Relaxed point defects in Te3ScAl2As (P3m1)

Each is one defect in a periodic cell, named by the atoms that it adds and removes. Nearby atoms may have rearranged, and its site needn't be the most stable one. Unless it was free, the lattice is the bulk crystal's, which may come from another functional.

Te in place of one Sc atom (Al14As7Sc6Te22, charge +1), loosely relaxed in r2SCAN+rVV10:
49
Lattice="-8.2251 -7.1231 0 -10.2813 3.5616 0 0 0 -13.6476" pbc="T T T"
Te -14.363 -3.572 -13.552
Te -10.352 -3.504 -13.599
Te -6.095 -3.542 -13.591
Te -12.361 -0.006 -13.568
Te -8.237 0.004 -13.556
Te -4.131 -0.022 -13.554
Te -10.265 3.479 -13.607
Te -8.233 -4.748 -12.196
Sc -12.37 -4.784 -11.935
Sc -14.33 -1.235 -11.904
Sc -2.115 -1.216 -11.932
Sc -10.283 -1.103 -11.914
Sc -6.182 -1.149 -11.921
Sc -8.161 2.345 -11.931
Te -10.341 -5.98 -10.216
Te -16.399 -2.417 -10.219
Te -12.295 -2.394 -10.196
Te -4.141 -2.411 -10.2
Te -8.248 -2.318 -10.21
Te -10.291 1.238 -10.209
Te -6.152 1.171 -10.176
Al -10.287 -5.939 -7.641
Al -16.453 -2.377 -7.646
Al -12.336 -2.375 -7.622
Al -8.228 -2.379 -7.642
Al -4.117 -2.377 -7.628
Al -10.284 1.19 -7.631
Al -6.169 1.186 -7.598
As -8.226 -7.112 -6.875
As -14.394 -3.55 -6.86
As -10.277 -3.559 -6.871
As -6.173 -3.558 -6.879
As -12.336 0.009 -6.87
As -8.229 0.006 -6.866
As -4.109 0.001 -6.858
Al -8.223 -7.113 -4.453
Al -6.172 -3.556 -4.458
Al -14.395 -3.553 -4.438
Al -10.28 -3.562 -4.45
Al -12.334 0.007 -4.447
Al -8.23 0.007 -4.447
Al -4.114 -0.004 -4.44
Te -12.335 -4.746 -3.256
Te -14.393 -1.168 -3.255
Te -10.279 -1.178 -3.252
Te -6.176 -1.178 -3.256
Te -2.049 -1.173 -3.252
Te -8.219 -4.735 -3.249
Te -8.227 2.387 -3.248

Te in place of one Sc atom (Al14As7Sc6Te22, charge +3), relaxed in r2SCAN+rVV10:
49
Lattice="-8.2251 -7.1231 0 -10.2813 3.5616 0 0 0 -13.6476" pbc="T T T"
Te -14.402 -3.56 -13.588
Te -12.313 -0.026 -13.594
Te -8.214 0.019 -13.598
Te -4.146 0.01 -13.592
Te -8.238 -4.737 -12.266
Sc -12.36 -4.79 -11.935
Sc -14.363 -1.231 -11.936
Sc -6.19 -1.179 -11.933
Sc -2.129 -1.237 -11.937
Sc -10.27 -1.13 -11.907
Sc -8.194 2.339 -11.921
Te -10.381 -6.027 -10.226
Te -16.385 -2.456 -10.223
Te -12.307 -2.425 -10.221
Te -4.17 -2.447 -10.219
Te -8.253 -2.336 -10.211
Te -6.164 1.144 -10.198
Te -10.33 1.217 -10.219
Al -10.288 -5.937 -7.626
Al -16.444 -2.371 -7.618
Al -12.331 -2.372 -7.606
Al -8.222 -2.372 -7.609
Al -4.115 -2.372 -7.607
Al -10.28 1.199 -7.604
Al -6.16 1.194 -7.585
As -8.221 -7.103 -6.894
As -10.273 -3.557 -6.892
As -6.167 -3.555 -6.888
As -14.385 -3.545 -6.871
As -12.333 0.013 -6.887
As -8.222 0.016 -6.886
As -4.106 0.005 -6.871
Al -8.225 -7.108 -4.464
Al -10.279 -3.565 -4.464
Al -6.17 -3.56 -4.459
Al -12.338 0.008 -4.457
Al -8.225 0.009 -4.458
Al -14.39 -3.554 -4.441
Al -4.113 -0.001 -4.446
Te -12.33 -4.744 -3.274
Te -8.222 -4.735 -3.269
Te -14.389 -1.168 -3.271
Te -10.278 -1.178 -3.292
Te -6.174 -1.179 -3.281
Te -2.048 -1.172 -3.279
Te -8.231 2.389 -3.278
Te -10.357 -3.463 -0.011
Te -6.099 -3.53 -0.014
Te -10.278 3.472 -0.012

Te in place of one Sc atom (Al14As7Sc6Te22, charge -1), relaxed in r2SCAN+rVV10:
49
Lattice="-8.2251 -7.1231 0 -10.2813 3.5616 0 0 0 -13.6476" pbc="T T T"
Te -14.42 -3.584 -13.468
Te -8.179 -0.067 -13.506
Te -12.477 -0.018 -13.462
Te -4.09 0.045 -13.508
Te -8.334 -4.799 -13.278
Sc -12.307 -4.748 -11.881
Sc -6.169 -1.172 -11.86
Sc -2.084 -1.189 -11.888
Sc -10.25 -1.111 -11.855
Sc -14.439 -1.263 -11.804
Sc -8.166 2.339 -11.845
Te -8.23 -2.497 -10.281
Te -10.203 -5.893 -10.244
Te -16.603 -2.364 -10.244
Te -12.309 -2.373 -10.153
Te -4.115 -2.406 -10.16
Te -10.3 1.218 -10.149
Te -6.127 1.172 -10.143
Al -10.304 -5.944 -7.713
Al -16.436 -2.395 -7.718
Al -8.226 -2.347 -7.745
Al -12.327 -2.379 -7.601
Al -4.125 -2.374 -7.609
Al -10.284 1.197 -7.597
Al -6.163 1.187 -7.585
As -8.23 -7.103 -6.875
As -10.262 -3.554 -6.886
As -6.18 -3.562 -6.908
As -14.387 -3.549 -6.851
As -8.223 0.008 -6.855
As -12.34 0.011 -6.836
As -4.108 0.002 -6.836
Al -6.153 -3.552 -4.5
Al -10.285 -3.543 -4.474
Al -10.279 3.553 -4.464
Al -14.383 -3.559 -4.442
Al -12.332 0.007 -4.422
Al -8.215 0.015 -4.447
Al -4.108 -0.006 -4.429
Te -8.21 -4.73 -3.327
Te -12.324 -4.744 -3.241
Te -14.393 -1.181 -3.242
Te -10.264 -1.167 -3.238
Te -6.171 -1.185 -3.243
Te -2.049 -1.175 -3.215
Te -8.211 2.393 -3.237
Te -10.701 -3.207 -0.055
Te -5.859 -3.417 0
Te -10.225 3 -0.018

Te in place of one Sc atom (Al14As7Sc6Te22, charge +2, atomic moments summing to 0.6 μB), loosely relaxed in r2SCAN+rVV10:
49
Lattice="-8.2251 -7.1231 0 -10.2813 3.5616 0 0 0 -13.6476" pbc="T T T"
Te -14.387 -3.571 -13.573
Te -10.359 -3.483 -13.641
Te -6.099 -3.538 -13.636
Te -12.337 -0.022 -13.582
Te -8.23 0.01 -13.581
Te -4.14 -0.01 -13.573
Te -10.283 3.466 -13.642
Te -8.243 -4.749 -12.247
Sc -12.366 -4.791 -11.938
Sc -14.356 -1.237 -11.926
Sc -6.191 -1.168 -11.932
Sc -2.128 -1.231 -11.936
Sc -10.277 -1.122 -11.913
Sc -8.184 2.341 -11.931
Te -10.361 -6.006 -10.231
Te -16.403 -2.441 -10.23
Te -12.306 -2.412 -10.217
Te -4.163 -2.434 -10.218
Te -8.25 -2.332 -10.218
Te -10.316 1.222 -10.221
Te -6.167 1.158 -10.196
Al -10.285 -5.937 -7.644
Al -16.446 -2.374 -7.641
Al -12.332 -2.374 -7.622
Al -8.222 -2.374 -7.633
Al -4.114 -2.374 -7.626
Al -10.28 1.196 -7.623
Al -6.163 1.191 -7.6
As -8.222 -7.105 -6.892
As -10.272 -3.557 -6.89
As -6.168 -3.556 -6.891
As -14.388 -3.547 -6.874
As -12.333 0.012 -6.886
As -8.224 0.012 -6.883
As -4.106 0.004 -6.873
Al -8.223 -7.11 -4.467
Al -10.278 -3.563 -4.465
Al -6.169 -3.558 -4.465
Al -12.334 0.006 -4.459
Al -8.227 0.009 -4.459
Al -4.112 0 -4.452
Al -14.391 -3.553 -4.448
Te -12.331 -4.743 -3.272
Te -8.219 -4.734 -3.266
Te -14.39 -1.168 -3.27
Te -10.277 -1.178 -3.277
Te -6.172 -1.178 -3.276
Te -2.048 -1.173 -3.275
Te -8.228 2.389 -3.27

Te in place of one Al atom (Al13As7Sc7Te22, charge +1), relaxed in r2SCAN+rVV10:
49
Lattice="-8.2251 -7.1231 0 -10.2813 3.5616 0 0 0 -13.6476" pbc="T T T"
Te -14.418 -3.572 -13.554
Te -10.347 -3.555 -13.619
Te -6.17 -3.589 -13.554
Te -8.225 -0.087 -13.617
Te -12.31 0.018 -13.614
Te -4.122 -0.009 -13.571
Te -18.491 -3.565 -13.547
Sc -12.355 -4.768 -11.986
Sc -8.324 -4.699 -12.048
Sc -10.292 -1.204 -12.001
Sc -6.16 -1.209 -11.988
Sc -2.064 -1.187 -11.996
Sc -14.31 -1.15 -12.037
Sc -8.223 2.231 -12.049
Te -16.463 -2.411 -10.466
Te -10.295 1.172 -10.25
Te -10.279 -5.944 -10.247
Te -12.355 -2.389 -10.24
Te -8.239 -2.392 -10.245
Te -4.113 -2.403 -10.243
Te -6.177 1.164 -10.233
Al -10.339 -5.867 -7.69
Al -12.264 -2.395 -7.676
Al -8.279 -2.263 -7.685
Al -4.038 -2.329 -7.682
Al -10.345 1.146 -7.687
Al -6.147 1.067 -7.67
Te -16.427 -2.351 -7.645
As -10.228 -3.53 -6.87
As -12.36 -0.045 -6.872
As -4.064 -0.009 -6.863
As -8.273 0.076 -6.877
As -14.131 -3.76 -6.81
As -6.178 -3.192 -6.823
As -0.274 -0.113 -6.809
Al -8.224 0.012 -4.45
Al -14.353 -3.585 -4.409
Al -10.271 -3.548 -4.442
Al -6.163 -3.494 -4.422
Al -12.318 0.006 -4.445
Al -4.085 0.014 -4.431
Al -0.024 0.002 -4.397
Te -8.203 -4.72 -3.255
Te -14.389 -1.173 -3.281
Te -8.22 2.395 -3.256
Te -12.293 -4.739 -3.199
Te -10.267 -1.173 -3.246
Te -2.06 -1.194 -3.199
Te -6.157 -1.122 -3.216

As in place of one Sc atom (Al14As8Sc6Te21, charge +2), loosely relaxed in r2SCAN+rVV10:
49
Lattice="-8.2251 -7.1231 0 -10.2813 3.5616 0 0 0 -13.6476" pbc="T T T"
Te -8.225 -7.111 -13.599
Te -14.395 -3.563 -13.571
Te -6.186 -3.57 -13.619
Te -10.262 -3.529 -13.614
Te -12.319 -0.021 -13.565
Te -8.221 0.028 -13.578
Te -4.155 0.004 -13.572
As -8.228 -4.73 -12.32
Sc -12.324 -4.785 -11.938
Sc -14.401 -1.224 -11.941
Sc -10.264 -1.171 -11.912
Sc -6.214 -1.212 -11.929
Sc -2.107 -1.217 -11.936
Sc -8.208 2.36 -11.918
Te -10.322 -5.998 -10.236
Te -16.452 -2.422 -10.242
Te -12.337 -2.42 -10.221
Te -8.257 -2.429 -10.236
Te -4.161 -2.43 -10.22
Te -6.157 1.144 -10.21
Te -10.319 1.187 -10.219
Al -10.292 -5.94 -7.652
Al -16.44 -2.373 -7.653
Al -8.223 -2.361 -7.654
Al -12.329 -2.374 -7.615
Al -4.118 -2.372 -7.615
Al -10.278 1.203 -7.614
Al -6.161 1.195 -7.606
As -8.22 -7.099 -6.893
As -10.267 -3.556 -6.896
As -6.172 -3.554 -6.894
As -14.386 -3.545 -6.871
As -12.332 0.014 -6.883
As -8.221 0.019 -6.883
As -4.108 0.006 -6.868
Al -8.223 -7.109 -4.466
Al -10.275 -3.559 -4.47
Al -6.169 -3.558 -4.468
Al -12.336 0.007 -4.453
Al -8.224 0.011 -4.457
Al -14.392 -3.552 -4.443
Al -4.109 0.004 -4.445
Te -12.326 -4.735 -3.269
Te -8.219 -4.733 -3.271
Te -14.392 -1.166 -3.263
Te -10.276 -1.177 -3.276
Te -6.169 -1.179 -3.275
Te -2.045 -1.172 -3.267
Te -8.231 2.391 -3.265

As in place of one Sc atom (Al14As8Sc6Te21, charge +4), loosely relaxed in r2SCAN+rVV10:
49
Lattice="-8.2251 -7.1231 0 -10.2813 3.5616 0 0 0 -13.6476" pbc="T T T"
Te -14.34 -3.617 -13.597
Te -10.261 -3.487 -13.596
Te -6.231 -3.507 -13.63
Te -12.339 -0.046 -13.642
Te -4.129 0.018 -13.626
Te -8.262 0.079 -13.642
Te -8.217 -7.057 -13.524
As -8.216 -4.607 -12.247
Sc -14.415 -1.217 -11.983
Sc -6.176 -1.136 -11.98
Sc -12.284 -4.799 -11.898
Sc -2.099 -1.235 -11.947
Sc -10.321 -1.118 -11.941
Sc -8.202 2.365 -11.925
Te -16.449 -2.417 -10.267
Te -4.161 -2.411 -10.25
Te -8.256 -2.321 -10.312
Te -10.234 -6.034 -10.243
Te -12.374 -2.404 -10.234
Te -10.285 1.181 -10.199
Te -6.177 1.204 -10.199
Al -8.222 -2.385 -7.654
Al -10.281 -5.971 -7.632
Al -16.434 -2.4 -7.634
Al -12.332 -2.386 -7.601
Al -4.116 -2.392 -7.613
Al -10.279 1.183 -7.568
Al -6.159 1.179 -7.568
As -18.492 -3.557 -6.888
As -14.382 -3.561 -6.874
As -10.268 -3.577 -6.942
As -6.173 -3.574 -6.931
As -12.338 -0.002 -6.891
As -8.218 -0.007 -6.897
As -4.105 -0.016 -6.886
Al -18.495 -3.557 -4.456
Al -10.269 -3.572 -4.505
Al -6.18 -3.568 -4.492
Al -12.344 0.001 -4.454
Al -8.224 -0.002 -4.461
Al -4.103 -0.009 -4.454
Al -14.393 -3.558 -4.44
Te -12.314 -4.738 -3.304
Te -8.224 -4.735 -3.292
Te -14.407 -1.167 -3.285
Te -10.28 -1.197 -3.312
Te -6.167 -1.191 -3.303
Te -2.041 -1.177 -3.279
Te -8.223 2.378 -3.275

As in place of one Sc atom (Al14As8Sc6Te21, charge +1, atomic moments summing to 0.6 μB), loosely relaxed in r2SCAN+rVV10:
49
Lattice="-8.2251 -7.1231 0 -10.2813 3.5616 0 0 0 -13.6476" pbc="T T T"
Te -8.224 -7.113 -13.591
Te -14.373 -3.578 -13.558
Te -6.191 -3.58 -13.594
Te -10.269 -3.546 -13.596
Te -12.342 -0.02 -13.553
Te -8.234 0.024 -13.568
Te -4.153 -0.021 -13.56
As -8.237 -4.743 -12.298
Sc -12.326 -4.794 -11.938
Sc -14.398 -1.232 -11.933
Sc -10.267 -1.162 -11.92
Sc -6.217 -1.201 -11.931
Sc -2.102 -1.206 -11.938
Sc -8.2 2.369 -11.929
Te -10.293 -5.973 -10.242
Te -16.468 -2.404 -10.245
Te -12.33 -2.407 -10.218
Te -8.256 -2.421 -10.24
Te -4.152 -2.419 -10.218
Te -10.306 1.195 -10.216
Te -6.164 1.157 -10.206
Al -10.29 -5.941 -7.673
Al -16.441 -2.376 -7.675
Al -8.224 -2.363 -7.675
Al -12.329 -2.377 -7.63
Al -4.119 -2.375 -7.633
Al -10.28 1.201 -7.629
Al -6.164 1.192 -7.619
As -8.221 -7.1 -6.892
As -10.268 -3.557 -6.894
As -6.174 -3.556 -6.895
As -14.388 -3.547 -6.871
As -12.333 0.012 -6.88
As -8.223 0.015 -6.88
As -4.108 0.005 -6.871
Al -8.222 -7.11 -4.468
Al -10.275 -3.56 -4.472
Al -6.169 -3.557 -4.472
Al -12.334 0.007 -4.455
Al -8.226 0.01 -4.459
Al -4.11 0.003 -4.451
Al -14.392 -3.552 -4.447
Te -12.327 -4.737 -3.265
Te -8.218 -4.733 -3.266
Te -14.392 -1.166 -3.259
Te -10.276 -1.179 -3.267
Te -6.17 -1.178 -3.27
Te -2.046 -1.171 -3.262
Te -8.228 2.391 -3.259

As in place of one Sc atom (Al14As8Sc6Te21, charge +3, atomic moments summing to 0.6 μB), loosely relaxed in r2SCAN+rVV10:
49
Lattice="-8.2251 -7.1231 0 -10.2813 3.5616 0 0 0 -13.6476" pbc="T T T"
Te -8.216 -7.076 -13.555
Te -14.369 -3.577 -13.584
Te -10.262 -3.497 -13.606
Te -6.209 -3.527 -13.628
Te -12.33 -0.025 -13.608
Te -4.131 0.017 -13.601
Te -8.244 0.058 -13.614
As -8.221 -4.653 -12.284
Sc -14.41 -1.211 -11.963
Sc -6.189 -1.16 -11.963
Sc -12.305 -4.785 -11.921
Sc -2.1 -1.218 -11.939
Sc -10.297 -1.131 -11.932
Sc -8.203 2.368 -11.921
Te -16.453 -2.41 -10.259
Te -8.253 -2.364 -10.287
Te -10.276 -6.002 -10.245
Te -12.358 -2.404 -10.234
Te -4.162 -2.412 -10.241
Te -10.299 1.191 -10.211
Te -6.165 1.18 -10.208
Al -8.221 -2.381 -7.662
Al -10.284 -5.961 -7.647
Al -16.436 -2.392 -7.648
Al -12.331 -2.385 -7.614
Al -4.115 -2.387 -7.621
Al -10.277 1.187 -7.594
Al -6.157 1.18 -7.59
As -8.214 -7.114 -6.896
As -14.383 -3.559 -6.879
As -10.267 -3.571 -6.927
As -6.171 -3.568 -6.921
As -12.335 0.001 -6.894
As -8.218 -0.002 -6.898
As -4.104 -0.011 -6.882
Al -8.216 -7.116 -4.466
Al -10.271 -3.571 -4.497
Al -6.175 -3.567 -4.489
Al -12.339 0.002 -4.461
Al -8.222 -0.001 -4.466
Al -4.103 -0.006 -4.454
Al -14.391 -3.56 -4.447
Te -12.318 -4.74 -3.292
Te -8.222 -4.737 -3.287
Te -14.399 -1.169 -3.284
Te -10.278 -1.193 -3.305
Te -6.166 -1.19 -3.295
Te -2.04 -1.178 -3.277
Te -8.225 2.38 -3.277

Sc in place of one Te atom (Al14As7Sc8Te20, charge +1), relaxed in r2SCAN+rVV10:
49
Lattice="-8.2251 -7.1231 0 -10.2813 3.5616 0 0 0 -13.6476" pbc="T T T"
Te -14.369 -3.593 -13.62
Te -12.391 -0.006 -13.62
Te -8.279 0.026 -13.643
Te -4.149 -0.038 -13.632
Sc -6.231 -1.156 -12.056
Sc -12.372 -4.826 -12.007
Sc -14.357 -1.27 -12.005
Sc -2.173 -1.234 -11.981
Sc -10.313 -1.089 -12.007
Sc -8.182 2.35 -12.012
Sc -8.246 -4.796 -11.853
Te -16.438 -2.417 -10.263
Te -12.307 -2.427 -10.295
Te -8.266 -2.356 -10.337
Te -4.22 -2.431 -10.287
Te -10.31 1.241 -10.26
Te -6.184 1.154 -10.274
Te -10.315 -5.99 -10.232
Al -12.298 -2.389 -7.678
Al -8.228 -2.383 -7.745
Al -4.177 -2.406 -7.657
Al -6.149 1.179 -7.663
Al -10.21 -5.95 -7.604
Al -16.46 -2.398 -7.646
Al -10.283 1.246 -7.627
As -12.356 0.011 -6.97
As -8.227 0.006 -6.961
As -14.347 -3.56 -6.922
As -6.254 -3.592 -6.891
As -10.223 -3.547 -6.91
As -4.087 -0.013 -6.933
As -18.453 -3.532 -6.733
Al -6.822 -3.762 -4.465
Al -14.229 -3.543 -4.477
Al -9.756 -3.44 -4.47
Al -8.211 0.015 -4.522
Al -4.052 -0.028 -4.493
Al -12.45 0.058 -4.539
Al -7.953 -6.787 -4.192
Te -12.011 -4.725 -3.405
Te -6.193 -1.262 -3.402
Te -14.633 -1.13 -3.431
Te -10.346 -1.08 -3.362
Te -1.966 -1.155 -3.34
Te -7.994 2.314 -3.295
Sc -8.291 -4.806 -1.682
Te -6.255 -3.628 -0.056
Te -10.255 -3.584 -0.013
Te -0.028 0.004 -0.027

Sc in place of one Te atom (Al14As7Sc8Te20, charge +3, atomic moments summing to 1.1 μB), loosely relaxed in r2SCAN+rVV10:
49
Lattice="-8.2251 -7.1231 0 -10.2813 3.5616 0 0 0 -13.6476" pbc="T T T"
Te -6.209 -3.685 -13.602
Te -14.407 -3.626 -13.581
Te -10.282 -3.536 -13.59
Te -12.274 0.044 -13.58
Te -8.195 0.024 -13.573
Te -4.07 -0.044 -13.563
Sc -6.198 -1.311 -11.999
Sc -14.355 -1.237 -12.026
Sc -12.323 -4.728 -11.925
Sc -8.214 -4.703 -11.879
Sc -10.249 -1.125 -11.949
Sc -2.121 -1.303 -11.841
Sc -7.986 2.231 -11.841
Te -10.26 -5.981 -10.259
Te -16.426 -2.431 -10.295
Te -10.222 1.218 -10.257
Te -4.151 -2.456 -10.226
Te -12.304 -2.371 -10.25
Te -8.228 -2.381 -10.22
Te -6.046 1.061 -10.209
Al -10.264 -5.947 -7.665
Al -16.417 -2.398 -7.692
Al -12.313 -2.377 -7.657
Al -10.252 1.17 -7.655
Al -8.188 -2.386 -7.62
Al -4.102 -2.396 -7.624
Al -6.139 1.175 -7.609
As -18.476 -3.566 -6.969
As -14.362 -3.561 -6.886
As -10.256 -3.563 -6.922
As -6.147 -3.591 -6.864
As -12.309 0.006 -6.877
As -8.197 -0.002 -6.88
As -4.081 -0.012 -6.893
Al -10.215 3.53 -4.57
Al -10.28 -3.55 -4.505
Al -8.195 -0.006 -4.453
Al -4.107 -0.005 -4.478
Al -14.4 -3.542 -4.449
Al -6.069 -3.548 -4.432
Al -12.288 -0.071 -4.443
Te -12.299 -4.753 -3.278
Te -8.213 -4.789 -3.333
Te -1.988 -1.157 -3.316
Te -8.223 2.384 -3.252
Te -14.341 -1.187 -3.2
Te -10.23 -1.204 -3.24
Te -6.135 -1.181 -3.238
Sc -9.845 -6.148 -0.886

Sc in place of one Te atom (Al14As7Sc8Te20, charge +5), relaxed in r2SCAN+rVV10:
49
Lattice="-8.2251 -7.1231 0 -10.2813 3.5616 0 0 0 -13.6476" pbc="T T T"
Te -14.34 -3.667 -13.601
Te -6.209 -3.697 -13.576
Te -10.158 -3.609 -13.568
Te -3.987 -0.11 -13.554
Te -8.175 0.01 -13.588
Te -12.261 0.054 -13.582
Sc -14.337 -1.291 -12.028
Sc -6.208 -1.303 -11.983
Sc -10.253 -1.087 -11.951
Sc -12.295 -4.734 -11.898
Sc -7.898 2.189 -11.828
Sc -8.085 -4.592 -11.71
Sc -2.19 -1.449 -11.681
Te -10.188 -6.019 -10.308
Te -16.367 -2.478 -10.277
Te -12.27 -2.385 -10.251
Te -4.225 -2.539 -10.181
Te -8.224 -2.301 -10.167
Te -5.987 1.029 -10.184
Te -10.177 1.209 -10.244
Al -10.226 -5.963 -7.685
Al -16.406 -2.402 -7.662
Al -12.3 -2.374 -7.648
Al -8.173 -2.378 -7.555
Al -4.099 -2.41 -7.579
Al -10.239 1.165 -7.621
Al -6.133 1.17 -7.579
As -18.459 -3.572 -6.959
As -10.245 -3.575 -6.955
As -14.349 -3.559 -6.887
As -12.3 0.001 -6.872
As -8.187 0.004 -6.853
As -4.057 -0.013 -6.934
As -6.145 -3.601 -6.834
Al -10.216 3.534 -4.559
Al -14.534 -3.467 -4.467
Al -10.227 -3.513 -4.548
Al -4.112 -0.058 -4.531
Al -6.069 -3.519 -4.405
Al -12.303 -0.108 -4.443
Al -8.196 0.017 -4.428
Te -12.344 -4.72 -3.442
Te -8.222 -4.787 -3.317
Te -1.994 -1.164 -3.329
Te -14.359 -1.173 -3.16
Te -10.232 -1.203 -3.234
Te -6.128 -1.156 -3.22
Te -8.244 2.396 -3.205
Sc -10.519 -5.815 -1.479

Sc in place of one Te atom (Al14As7Sc8Te20, charge -1), relaxed in r2SCAN+rVV10:
49
Lattice="-8.2251 -7.1231 0 -10.2813 3.5616 0 0 0 -13.6476" pbc="T T T"
Te -14.377 -3.569 -13.603
Te -12.343 0.002 -13.579
Te -8.251 0.026 -13.605
Te -4.136 -0.024 -13.605
Sc -12.341 -4.787 -12.019
Sc -14.359 -1.236 -11.997
Sc -6.209 -1.172 -12.02
Sc -2.127 -1.201 -11.986
Sc -10.276 -1.128 -11.982
Sc -8.201 2.386 -12.013
Sc -8.224 -4.745 -11.911
Te -10.291 -5.948 -10.255
Te -16.446 -2.375 -10.251
Te -12.299 -2.415 -10.257
Te -8.239 -2.37 -10.25
Te -4.179 -2.411 -10.26
Te -10.292 1.243 -10.256
Te -6.177 1.181 -10.287
Al -6.166 1.192 -7.675
Al -10.238 -5.913 -7.628
Al -12.268 -2.409 -7.617
Al -8.222 -2.413 -7.623
Al -4.181 -2.411 -7.616
Al -16.48 -2.342 -7.623
Al -10.281 1.268 -7.618
As -12.333 0.012 -6.965
As -4.103 0.006 -6.95
As -14.384 -3.545 -6.94
As -8.229 0.017 -6.945
As -8.215 -7.053 -6.759
As -10.226 -3.578 -6.766
As -6.214 -3.576 -6.748
Al -14.379 -3.563 -4.488
Al -12.33 -0.003 -4.525
Al -8.217 0.026 -4.495
Al -4.117 0.005 -4.499
Al -8.224 -6.585 -4.224
Al -9.809 -3.806 -4.229
Al -6.629 -3.844 -4.198
Te -12.296 -4.728 -3.394
Te -14.383 -1.172 -3.398
Te -10.267 -1.169 -3.396
Te -6.166 -1.181 -3.402
Te -2.048 -1.181 -3.409
Te -8.242 2.412 -3.388
Sc -8.243 -4.754 -1.948
Te -8.25 -7.079 -0.02
Te -10.238 -3.563 -0.025
Te -6.213 -3.592 -0.04

Sc in place of one Te atom (Al14As7Sc8Te20, charge -3), relaxed in r2SCAN+rVV10:
49
Lattice="-8.2251 -7.1231 0 -10.2813 3.5616 0 0 0 -13.6476" pbc="T T T"
Te -14.382 -3.576 -13.613
Te -12.364 -0.025 -13.57
Te -8.231 -0.011 -13.625
Te -4.12 -0.046 -13.604
Sc -12.324 -4.794 -12.044
Sc -8.227 -4.746 -11.963
Sc -14.382 -1.239 -11.983
Sc -10.259 -1.172 -12.012
Sc -6.202 -1.191 -12.023
Sc -2.095 -1.206 -11.988
Sc -8.195 2.372 -12.023
Te -10.288 -5.947 -10.27
Te -16.474 -2.396 -10.26
Te -12.291 -2.429 -10.282
Te -8.229 -2.389 -10.253
Te -4.165 -2.432 -10.275
Te -10.277 1.207 -10.276
Te -6.161 1.178 -10.298
Al -10.215 -5.891 -7.652
Al -6.156 1.202 -7.697
Al -12.242 -2.412 -7.649
Al -8.218 -2.425 -7.635
Al -4.181 -2.408 -7.642
Al -16.485 -2.328 -7.648
Al -10.262 1.265 -7.649
As -14.378 -3.528 -6.966
As -12.324 0.01 -7.001
As -8.212 0.009 -6.959
As -4.085 0.02 -6.984
As -8.212 -7.055 -6.776
As -10.216 -3.579 -6.736
As -6.205 -3.574 -6.747
Al -12.338 0.002 -4.566
Al -14.392 -3.579 -4.515
Al -8.217 0.033 -4.511
Al -4.128 0.014 -4.539
Al -8.253 -6.504 -4.238
Al -9.763 -3.851 -4.158
Al -6.679 -3.886 -4.194
Te -2.069 -1.181 -3.456
Te -12.325 -4.739 -3.406
Te -14.387 -1.179 -3.44
Te -10.28 -1.158 -3.426
Te -6.168 -1.199 -3.449
Te -8.274 2.427 -3.429
Sc -8.232 -4.792 -1.895
Te -10.244 -3.572 -0.077
Te -6.204 -3.596 -0.067
Te -8.232 -7.113 -0.026

Sc in place of one Te atom (Al14As7Sc8Te20, charge +4, atomic moments summing to 0.5 μB), loosely relaxed in r2SCAN+rVV10:
49
Lattice="-8.2251 -7.1231 0 -10.2813 3.5616 0 0 0 -13.6476" pbc="T T T"
Te -6.237 -3.696 -13.593
Te -14.394 -3.633 -13.586
Te -10.255 -3.537 -13.584
Te -4.077 -0.076 -13.566
Te -8.206 0.026 -13.575
Te -12.289 0.069 -13.581
Sc -6.24 -1.316 -11.988
Sc -14.367 -1.249 -12.021
Sc -12.331 -4.723 -11.913
Sc -10.276 -1.08 -11.942
Sc -8.195 -4.678 -11.829
Sc -2.164 -1.33 -11.782
Sc -7.961 2.224 -11.825
Te -10.257 -5.986 -10.269
Te -16.42 -2.434 -10.284
Te -4.181 -2.475 -10.213
Te -12.304 -2.375 -10.249
Te -8.253 -2.365 -10.208
Te -6.036 1.048 -10.199
Te -10.224 1.235 -10.249
Al -10.241 -5.953 -7.664
Al -16.403 -2.404 -7.674
Al -12.3 -2.382 -7.651
Al -8.178 -2.39 -7.598
Al -4.092 -2.401 -7.607
Al -10.24 1.164 -7.636
Al -6.126 1.171 -7.594
As -18.458 -3.572 -6.963
As -14.346 -3.565 -6.881
As -10.244 -3.57 -6.929
As -6.137 -3.598 -6.859
As -12.298 0 -6.877
As -8.183 -0.006 -6.877
As -4.062 -0.013 -6.906
Al -10.188 3.527 -4.564
Al -10.248 -3.546 -4.517
Al -4.092 -0.019 -4.496
Al -14.415 -3.532 -4.444
Al -6.042 -3.539 -4.428
Al -12.278 -0.105 -4.446
Al -8.176 -0.002 -4.449
Te -12.277 -4.758 -3.302
Te -8.191 -4.788 -3.339
Te -1.972 -1.172 -3.339
Te -14.33 -1.192 -3.185
Te -10.209 -1.209 -3.242
Te -6.115 -1.177 -3.238
Te -8.207 2.38 -3.234
Sc -10.139 -6.013 -1.154
